Relaxed structures from a DFT study of gaseous RuFCl2; name: dichlorofluororuthenium

They can include metastable forms and fragments. An ion may have rearranged or come apart. Learned potentials proposed many of the starting structures.

The neutral form of RuFCl2 (2 Cl, 1 F and 1 Ru atoms, quartet), relaxed in ωB97X-D3(BJ):
4
pbc="F F F"
Ru 0.067 -0.323 -0.034
F 0.967 -0.856 -1.557
Cl 0.097 1.842 -0.184
Cl -1.131 -0.663 1.775

The cation of RuFCl2 (2 Cl, 1 F and 1 Ru atoms, charge +1, triplet), relaxed in ωB97X-D3(BJ):
4
pbc="F F F"
Ru 0.076 -0.09 -0.108
F 0.842 -1.069 -1.341
Cl 0.034 1.994 -0.095
Cl -0.952 -0.835 1.544

The anion of RuFCl2 (2 Cl, 1 F and 1 Ru atoms, charge -1, quintet), relaxed in ωB97X-D3(BJ):
4
pbc="F F F"
Ru 0.038 -0.049 -0.064
F 0.876 -1.142 -1.489
Cl 0.182 2.303 -0.155
Cl -1.096 -1.112 1.708
